Relaxed structures from a DFT study of CoH(PF3)3 adsorbed on Co/Si-terminated CoSi(100) precovered with 15.4 Si per nm²

They can include metastable forms and reference structures, such as a clean host or a free molecule. Learned potentials proposed many of the starting structures, and made any amorphous part.

A slab (Co65F9HP3Si88), relaxed in rev-vdW-DF2 with the first 64 atoms held:
166
Lattice="12.4992 0 0 0 12.4992 0 0 0 27.5" pbc="T T F"
Co 0 2.219 6
Co 6.25 2.219 6
Co 3.125 5.344 6
Co 9.374 5.344 6
Co 0 8.469 6
Co 6.25 8.469 6
Co 3.125 11.594 6
Co 9.374 11.594 6
Si 0.983 0 6.055
Si 7.232 0 6.055
Si 4.107 3.125 6.055
Si 10.357 3.125 6.055
Si 0.983 6.25 6.055
Si 7.232 6.25 6.055
Si 4.107 9.374 6.055
Si 10.357 9.374 6.055
Si 4.687 0.58 6.874
Si 10.937 0.58 6.874
Co 2.468 1.562 6.929
Co 8.718 1.562 6.929
Si 1.562 3.704 6.874
Si 7.812 3.704 6.874
Co 5.593 4.687 6.929
Co 11.842 4.687 6.929
Si 4.687 6.829 6.874
Si 10.937 6.829 6.874
Co 2.468 7.812 6.929
Co 8.718 7.812 6.929
Si 1.562 9.954 6.874
Si 7.812 9.954 6.874
Co 5.593 10.937 6.929
Co 11.842 10.937 6.929
Co 4.687 2.468 8.21
Co 10.937 2.468 8.21
Co 1.562 5.593 8.21
Co 7.812 5.593 8.21
Co 4.687 8.718 8.21
Co 10.937 8.718 8.21
Co 1.562 11.842 8.21
Co 7.812 11.842 8.21
Si 0.58 1.562 8.264
Si 6.829 1.562 8.264
Si 3.704 4.687 8.264
Si 9.954 4.687 8.264
Si 0.58 7.812 8.264
Si 6.829 7.812 8.264
Si 3.704 10.937 8.264
Si 9.954 10.937 8.264
Co 5.344 0 9.138
Co 11.594 0 9.138
Si 3.125 0.983 9.084
Si 9.374 0.983 9.084
Co 2.219 3.125 9.138
Co 8.469 3.125 9.138
Si 0 4.107 9.084
Si 6.25 4.107 9.084
Co 5.344 6.25 9.138
Co 11.594 6.25 9.138
Si 3.125 7.232 9.084
Si 9.374 7.232 9.084
Co 2.219 9.374 9.138
Co 8.469 9.374 9.138
Si 0 10.357 9.084
Si 6.25 10.357 9.084
Co 6.251 2.224 10.427
Co 12.496 2.21 10.421
Co 3.123 5.34 10.426
Co 9.377 5.336 10.446
Co 6.246 8.458 10.432
Co 12.498 8.454 10.427
Co 3.122 11.574 10.423
Co 9.375 11.592 10.438
Si 7.237 0.01 10.478
Si 4.117 3.137 10.481
Si 10.358 3.132 10.499
Si 0.978 6.244 10.483
Si 7.234 6.245 10.498
Si 4.117 9.373 10.494
Si 10.359 9.374 10.49
Si 0.976 12.484 10.463
Si 4.701 0.579 11.284
Si 10.94 0.573 11.298
Co 2.486 1.547 11.267
Co 8.724 1.567 11.33
Si 1.559 3.704 11.276
Si 7.814 3.723 11.305
Si 4.696 6.829 11.303
Si 10.948 6.813 11.308
Co 2.495 7.803 11.312
Co 8.732 7.804 11.318
Si 1.563 9.94 11.282
Si 7.817 9.964 11.281
Co 5.606 10.945 11.331
Co 5.609 4.701 11.364
Co 11.836 4.684 11.411
Co 11.823 10.939 11.377
Co 1.547 11.81 12.645
Si 0.618 1.514 12.696
Co 10.992 2.414 12.679
Co 4.709 2.475 12.665
Si 3.703 4.666 12.726
Co 1.555 5.582 12.677
Co 7.797 5.61 12.739
Si 0.613 7.77 12.725
Co 4.729 8.688 12.711
Co 10.992 8.671 12.681
Si 3.72 10.883 12.749
Co 7.824 11.894 12.682
Si 6.807 1.561 12.758
Si 9.96 4.647 12.823
Si 6.833 7.768 12.767
Si 9.958 10.915 12.802
Si 3.118 0.844 13.321
Co 2.272 3.004 13.424
Si 3.115 7.155 13.43
Si 9.396 7.181 13.43
Co 8.458 9.3 13.45
Si 6.309 10.348 13.425
Si 9.417 0.931 13.456
Co 8.45 3.043 13.5
Si 0.083 3.985 13.533
Si 6.276 3.998 13.535
Co 2.205 9.298 13.51
Si 0.038 10.249 13.471
Co 5.249 12.452 13.575
Co 5.215 6.126 13.652
Co 11.547 6.199 13.7
Co 11.582 12.435 13.696
Si 7.531 0.026 14.991
Si 11.658 2.208 15.04
Si 3.89 2.521 14.994
Si 1.503 11.855 15.046
Si 1.377 5.518 15.094
Si 11.547 8.495 15.08
Si 7.891 6.119 15.151
Si 5.399 9.066 15.197
Si 7.466 2.327 15.506
Si 10.214 5.469 15.497
Si 7.64 8.412 15.499
Si 3.161 8.53 15.528
Si 9.553 9.682 15.464
Si 10.106 11.972 15.5
Si 3.766 0.207 15.599
Si 1.367 3.203 15.602
Si 9.612 3.205 15.552
Si 3.653 6.233 15.646
Si 1.135 9.626 15.718
Si 5.785 5.239 15.754
Si 5.66 11.36 15.786
Si 12.187 0.314 16.276
Si 12.119 6.582 16.314
Si 5.522 3.105 16.659
H 4.949 1.362 17.738
F 7.746 0.471 18.624
Co 5.295 2.45 18.722
F 2.328 1.369 18.866
F 7.539 4.652 18.989
F 2.414 3.74 19.076
F 5.365 5.557 19.279
P 3.344 2.482 19.382
P 6.494 0.97 19.484
P 6.108 4.17 19.488
F 5.879 12.027 19.728
F 7.26 1.11 20.863
F 2.988 2.37 20.923
F 6.386 4.32 21.036

A slab (Co65F9HP3Si88), relaxed in rev-vdW-DF2 with the first 64 atoms held:
166
Lattice="12.4992 0 0 0 12.4992 0 0 0 27.5" pbc="T T F"
Co 0 2.219 6
Co 6.25 2.219 6
Co 3.125 5.344 6
Co 9.374 5.344 6
Co 0 8.469 6
Co 6.25 8.469 6
Co 3.125 11.594 6
Co 9.374 11.594 6
Si 0.983 0 6.055
Si 7.232 0 6.055
Si 4.107 3.125 6.055
Si 10.357 3.125 6.055
Si 0.983 6.25 6.055
Si 7.232 6.25 6.055
Si 4.107 9.374 6.055
Si 10.357 9.374 6.055
Si 4.687 0.58 6.874
Si 10.937 0.58 6.874
Co 2.468 1.562 6.929
Co 8.718 1.562 6.929
Si 1.562 3.704 6.874
Si 7.812 3.704 6.874
Co 5.593 4.687 6.929
Co 11.842 4.687 6.929
Si 4.687 6.829 6.874
Si 10.937 6.829 6.874
Co 2.468 7.812 6.929
Co 8.718 7.812 6.929
Si 1.562 9.954 6.874
Si 7.812 9.954 6.874
Co 5.593 10.937 6.929
Co 11.842 10.937 6.929
Co 4.687 2.468 8.21
Co 10.937 2.468 8.21
Co 1.562 5.593 8.21
Co 7.812 5.593 8.21
Co 4.687 8.718 8.21
Co 10.937 8.718 8.21
Co 1.562 11.842 8.21
Co 7.812 11.842 8.21
Si 0.58 1.562 8.264
Si 6.829 1.562 8.264
Si 3.704 4.687 8.264
Si 9.954 4.687 8.264
Si 0.58 7.812 8.264
Si 6.829 7.812 8.264
Si 3.704 10.937 8.264
Si 9.954 10.937 8.264
Co 5.344 0 9.138
Co 11.594 0 9.138
Si 3.125 0.983 9.084
Si 9.374 0.983 9.084
Co 2.219 3.125 9.138
Co 8.469 3.125 9.138
Si 0 4.107 9.084
Si 6.25 4.107 9.084
Co 5.344 6.25 9.138
Co 11.594 6.25 9.138
Si 3.125 7.232 9.084
Si 9.374 7.232 9.084
Co 2.219 9.374 9.138
Co 8.469 9.374 9.138
Si 0 10.357 9.084
Si 6.25 10.357 9.084
Co 0.003 2.212 10.424
Co 6.257 2.226 10.446
Co 3.121 5.335 10.437
Co 6.248 8.453 10.418
Co 12.497 8.455 10.427
Co 3.128 11.59 10.426
Co 9.379 11.589 10.426
Si 0.986 0.001 10.456
Si 7.239 0.02 10.474
Si 4.123 3.139 10.506
Si 10.356 3.125 10.488
Co 9.373 5.322 10.451
Si 0.98 6.247 10.481
Si 7.237 6.236 10.481
Si 4.115 9.388 10.466
Si 10.361 9.37 10.478
Si 4.712 0.592 11.31
Si 10.939 0.557 11.286
Co 2.508 1.56 11.296
Si 1.572 3.709 11.287
Si 7.83 3.702 11.33
Si 4.678 6.83 11.296
Si 10.94 6.804 11.3
Co 2.475 7.828 11.314
Co 8.737 7.798 11.308
Si 1.558 9.954 11.28
Si 7.815 9.956 11.263
Co 5.604 10.95 11.32
Co 8.725 1.567 11.36
Co 5.608 4.715 11.372
Co 11.835 4.69 11.379
Co 11.833 10.931 11.361
Co 10.983 2.391 12.64
Co 4.711 8.71 12.637
Co 1.568 11.827 12.634
Co 7.838 11.854 12.636
Si 0.624 1.497 12.684
Co 4.74 2.495 12.719
Co 1.548 5.599 12.688
Co 7.819 5.594 12.726
Si 0.601 7.778 12.72
Si 6.831 7.775 12.697
Co 10.977 8.647 12.667
Si 3.725 10.898 12.732
Si 6.834 1.559 12.782
Si 9.962 4.612 12.817
Si 3.706 4.678 12.779
Si 9.952 10.897 12.774
Si 3.148 0.915 13.385
Si 0.034 3.965 13.446
Si 3.083 7.22 13.426
Si 9.373 7.185 13.438
Co 8.437 9.301 13.446
Si 6.293 10.316 13.412
Si 9.416 0.884 13.499
Co 2.207 3.024 13.488
Si 6.289 4.121 13.493
Si 12.494 10.246 13.463
Co 2.17 9.37 13.57
Co 5.276 12.419 13.6
Co 11.571 12.405 13.645
Co 8.488 2.988 13.653
Co 11.54 6.16 13.722
Co 5.202 6.296 13.661
Si 11.635 2.102 14.931
Si 1.759 11.549 14.945
Si 7.43 12.361 14.867
Si 11.479 8.447 15.044
Si 5.368 8.692 14.962
Si 1.36 5.501 15.059
Si 7.948 5.995 15.128
Si 5.375 2.979 15.354
Si 3.18 2.229 15.524
Si 10.251 5.369 15.519
Si 7.665 8.32 15.485
Si 9.528 9.694 15.459
Si 10.177 11.983 15.541
Si 3.864 12.435 15.537
Si 7.506 2.067 15.636
Si 3.617 6.167 15.596
Si 3.106 8.464 15.612
Si 9.701 3.108 15.727
Si 1.109 3.256 15.68
Si 5.761 5.263 15.775
Si 1.037 9.487 15.819
Si 5.744 11.041 15.798
Si 12.413 0.139 16.031
Si 12.12 6.567 16.317
H 9.39 1.057 16.886
Co 8.738 2.215 17.693
F 8.183 5.36 18.307
F 11.802 2.949 18.361
F 7.955 11.733 18.405
F 6.048 0.673 18.466
P 7.817 3.853 18.625
F 6.239 3.991 18.623
P 7.619 0.754 18.66
P 10.498 2.177 18.82
F 11.164 0.772 19.096
F 7.62 0.703 20.241
F 7.996 3.948 20.192
F 10.486 2.69 20.312

A slab (Co65F9HP3Si88), relaxed in rev-vdW-DF2 with the first 64 atoms held:
166
Lattice="12.4992 0 0 0 12.4992 0 0 0 27.5" pbc="T T F"
Co 0 2.219 6
Co 6.25 2.219 6
Co 3.125 5.344 6
Co 9.374 5.344 6
Co 0 8.469 6
Co 6.25 8.469 6
Co 3.125 11.594 6
Co 9.374 11.594 6
Si 0.983 0 6.055
Si 7.232 0 6.055
Si 4.107 3.125 6.055
Si 10.357 3.125 6.055
Si 0.983 6.25 6.055
Si 7.232 6.25 6.055
Si 4.107 9.374 6.055
Si 10.357 9.374 6.055
Si 4.687 0.58 6.874
Si 10.937 0.58 6.874
Co 2.468 1.562 6.929
Co 8.718 1.562 6.929
Si 1.562 3.704 6.874
Si 7.812 3.704 6.874
Co 5.593 4.687 6.929
Co 11.842 4.687 6.929
Si 4.687 6.829 6.874
Si 10.937 6.829 6.874
Co 2.468 7.812 6.929
Co 8.718 7.812 6.929
Si 1.562 9.954 6.874
Si 7.812 9.954 6.874
Co 5.593 10.937 6.929
Co 11.842 10.937 6.929
Co 4.687 2.468 8.21
Co 10.937 2.468 8.21
Co 1.562 5.593 8.21
Co 7.812 5.593 8.21
Co 4.687 8.718 8.21
Co 10.937 8.718 8.21
Co 1.562 11.842 8.21
Co 7.812 11.842 8.21
Si 0.58 1.562 8.264
Si 6.829 1.562 8.264
Si 3.704 4.687 8.264
Si 9.954 4.687 8.264
Si 0.58 7.812 8.264
Si 6.829 7.812 8.264
Si 3.704 10.937 8.264
Si 9.954 10.937 8.264
Co 5.344 0 9.138
Co 11.594 0 9.138
Si 3.125 0.983 9.084
Si 9.374 0.983 9.084
Co 2.219 3.125 9.138
Co 8.469 3.125 9.138
Si 0 4.107 9.084
Si 6.25 4.107 9.084
Co 5.344 6.25 9.138
Co 11.594 6.25 9.138
Si 3.125 7.232 9.084
Si 9.374 7.232 9.084
Co 2.219 9.374 9.138
Co 8.469 9.374 9.138
Si 0 10.357 9.084
Si 6.25 10.357 9.084
Co 0.006 2.206 10.427
Co 6.245 2.213 10.427
Co 3.128 5.338 10.437
Co 9.37 5.332 10.434
Co 0.005 8.457 10.429
Co 6.248 8.467 10.438
Co 3.125 11.586 10.439
Co 9.376 11.57 10.439
Si 4.117 3.137 10.486
Si 10.362 3.118 10.47
Si 0.988 6.25 10.467
Si 7.234 6.258 10.476
Si 4.118 9.387 10.491
Si 10.362 9.37 10.477
Si 0.986 12.497 10.474
Si 7.236 12.498 10.47
Si 10.944 0.549 11.284
Si 4.689 0.588 11.307
Co 2.492 1.575 11.321
Co 8.73 1.553 11.305
Si 1.566 3.705 11.289
Si 7.812 3.709 11.282
Co 5.607 4.707 11.342
Si 4.697 6.837 11.313
Si 10.942 6.805 11.281
Co 2.501 7.821 11.32
Co 8.727 7.818 11.331
Si 7.82 9.949 11.306
Si 1.568 9.954 11.293
Co 5.606 10.959 11.348
Co 11.837 4.68 11.361
Co 11.843 10.93 11.367
Co 10.979 2.391 12.639
Co 10.981 8.643 12.649
Si 0.613 1.513 12.71
Si 6.83 1.535 12.723
Co 4.724 2.471 12.689
Co 1.558 5.579 12.663
Co 7.816 5.622 12.683
Si 0.613 7.753 12.704
Si 6.834 7.794 12.739
Co 4.735 8.728 12.708
Co 1.557 11.833 12.68
Co 7.825 11.849 12.675
Si 9.943 4.62 12.754
Si 3.721 4.66 12.759
Si 3.713 10.915 12.764
Si 9.953 10.85 12.775
Si 3.111 0.947 13.427
Si 9.392 0.911 13.413
Si 3.119 7.184 13.426
Si 9.403 7.154 13.431
Co 8.445 3.024 13.472
Si 12.491 3.98 13.46
Si 6.295 4.105 13.451
Si 0 10.216 13.458
Si 6.3 10.369 13.454
Co 2.174 3.093 13.574
Co 11.528 6.141 13.626
Co 5.247 6.208 13.636
Co 2.17 9.312 13.555
Co 8.45 9.251 13.617
Co 5.239 12.479 13.644
Co 11.541 12.396 13.657
Si 11.55 2.081 14.974
Si 1.71 5.274 14.979
Si 7.746 5.996 15.038
Si 11.532 8.346 14.978
Si 1.575 11.605 15.019
Si 7.84 12.243 15.043
Si 5.335 2.628 15.074
Si 5.294 8.93 15.075
Si 10.199 5.464 15.439
Si 10.229 11.668 15.431
Si 7.585 2.037 15.467
Si 9.577 3.202 15.527
Si 3.101 2.162 15.629
Si 3.822 6.155 15.566
Si 7.479 8.255 15.58
Si 3.082 8.412 15.625
Si 3.755 12.387 15.569
Si 9.595 9.435 15.728
Si 1.028 3.189 15.821
Si 5.796 4.912 15.826
Si 1.025 9.455 15.789
Si 5.793 11.252 15.777
Si 12.317 6.364 16.035
Si 12.245 0.178 16.188
H 7.45 10.094 17.013
Co 8.296 9.047 17.704
F 5.168 9.1 18.334
F 9.371 6.066 18.365
F 8.629 12.136 18.36
F 6.106 6.931 18.626
P 9.514 7.619 18.628
F 11.086 7.739 18.592
P 6.561 8.447 18.692
P 9.019 10.668 18.791
F 10.573 10.89 18.971
F 9.37 7.548 20.203
F 6.465 8.615 20.259
F 8.62 10.798 20.315

A slab (Co65F9HP3Si88), relaxed in rev-vdW-DF2 with the first 64 atoms held:
166
Lattice="12.4992 0 0 0 12.4992 0 0 0 27.5" pbc="T T F"
Co 0 2.219 6
Co 6.25 2.219 6
Co 3.125 5.344 6
Co 9.374 5.344 6
Co 0 8.469 6
Co 6.25 8.469 6
Co 3.125 11.594 6
Co 9.374 11.594 6
Si 0.983 0 6.055
Si 7.232 0 6.055
Si 4.107 3.125 6.055
Si 10.357 3.125 6.055
Si 0.983 6.25 6.055
Si 7.232 6.25 6.055
Si 4.107 9.374 6.055
Si 10.357 9.374 6.055
Si 4.687 0.58 6.874
Si 10.937 0.58 6.874
Co 2.468 1.562 6.929
Co 8.718 1.562 6.929
Si 1.562 3.704 6.874
Si 7.812 3.704 6.874
Co 5.593 4.687 6.929
Co 11.842 4.687 6.929
Si 4.687 6.829 6.874
Si 10.937 6.829 6.874
Co 2.468 7.812 6.929
Co 8.718 7.812 6.929
Si 1.562 9.954 6.874
Si 7.812 9.954 6.874
Co 5.593 10.937 6.929
Co 11.842 10.937 6.929
Co 4.687 2.468 8.21
Co 10.937 2.468 8.21
Co 1.562 5.593 8.21
Co 7.812 5.593 8.21
Co 4.687 8.718 8.21
Co 10.937 8.718 8.21
Co 1.562 11.842 8.21
Co 7.812 11.842 8.21
Si 0.58 1.562 8.264
Si 6.829 1.562 8.264
Si 3.704 4.687 8.264
Si 9.954 4.687 8.264
Si 0.58 7.812 8.264
Si 6.829 7.812 8.264
Si 3.704 10.937 8.264
Si 9.954 10.937 8.264
Co 5.344 0 9.138
Co 11.594 0 9.138
Si 3.125 0.983 9.084
Si 9.374 0.983 9.084
Co 2.219 3.125 9.138
Co 8.469 3.125 9.138
Si 0 4.107 9.084
Si 6.25 4.107 9.084
Co 5.344 6.25 9.138
Co 11.594 6.25 9.138
Si 3.125 7.232 9.084
Si 9.374 7.232 9.084
Co 2.219 9.374 9.138
Co 8.469 9.374 9.138
Si 0 10.357 9.084
Si 6.25 10.357 9.084
Co 6.251 2.224 10.427
Co 12.495 2.209 10.421
Co 3.123 5.34 10.426
Co 9.377 5.336 10.446
Co 6.247 8.458 10.432
Co 12.498 8.455 10.427
Co 3.122 11.575 10.425
Co 9.375 11.592 10.438
Si 7.237 0.009 10.478
Si 4.116 3.137 10.48
Si 10.358 3.132 10.5
Si 0.978 6.244 10.483
Si 7.234 6.245 10.497
Si 4.118 9.373 10.494
Si 10.36 9.374 10.49
Si 0.976 12.484 10.463
Si 4.703 0.579 11.284
Si 10.94 0.573 11.298
Co 2.485 1.549 11.265
Co 8.723 1.567 11.332
Si 1.558 3.705 11.276
Si 7.813 3.722 11.304
Si 4.696 6.83 11.303
Si 10.948 6.813 11.307
Co 2.495 7.804 11.312
Co 8.733 7.803 11.318
Si 1.563 9.941 11.283
Si 7.817 9.963 11.281
Co 5.607 10.944 11.331
Co 5.609 4.7 11.362
Co 11.836 4.684 11.411
Co 11.824 10.939 11.378
Co 1.548 11.811 12.646
Si 0.618 1.514 12.697
Co 10.991 2.414 12.682
Co 4.706 2.476 12.663
Si 3.703 4.665 12.725
Co 1.556 5.583 12.677
Co 7.798 5.609 12.736
Si 0.614 7.771 12.725
Co 4.73 8.689 12.711
Co 10.992 8.67 12.68
Si 3.72 10.883 12.75
Co 7.825 11.893 12.683
Si 6.804 1.561 12.758
Si 9.96 4.646 12.823
Si 6.833 7.767 12.768
Si 9.958 10.912 12.802
Si 3.12 0.85 13.315
Co 2.269 3.007 13.424
Si 3.117 7.157 13.427
Si 9.397 7.179 13.429
Si 6.31 10.346 13.428
Si 9.418 0.93 13.455
Co 8.446 3.044 13.503
Si 0.084 3.984 13.533
Si 6.273 4 13.533
Co 2.206 9.298 13.512
Co 8.459 9.298 13.451
Si 0.038 10.249 13.472
Co 5.252 12.447 13.573
Co 5.218 6.124 13.651
Co 11.548 6.197 13.7
Co 11.58 12.434 13.694
Si 7.536 0.022 14.99
Si 11.663 2.206 15.043
Si 3.864 2.517 15.017
Si 1.509 11.844 15.047
Si 1.385 5.516 15.094
Si 7.885 6.116 15.146
Si 11.549 8.491 15.078
Si 5.401 9.077 15.207
Si 7.468 2.322 15.498
Si 10.213 5.47 15.496
Si 7.638 8.409 15.498
Si 3.164 8.528 15.529
Si 9.555 9.675 15.465
Si 10.108 11.965 15.498
Si 3.771 0.195 15.575
Si 1.37 3.205 15.613
Si 9.615 3.204 15.55
Si 3.661 6.231 15.636
Si 1.135 9.618 15.722
Si 5.786 5.227 15.76
Si 5.668 11.367 15.809
Si 12.189 0.306 16.272
Si 12.122 6.578 16.311
Si 5.531 3.087 16.665
H 5.471 1.298 17.755
F 2.569 0.863 18.622
Co 5.309 2.434 18.73
F 3.344 4.903 18.814
F 8.117 0.998 18.905
F 5.593 5.545 19.22
F 8.278 3.313 19.435
P 4.675 4.262 19.408
P 3.882 1.168 19.48
P 7.195 2.147 19.514
F 4.267 12.15 19.733
F 3.146 1.433 20.856
F 4.325 4.488 20.932
F 7.423 1.788 21.041
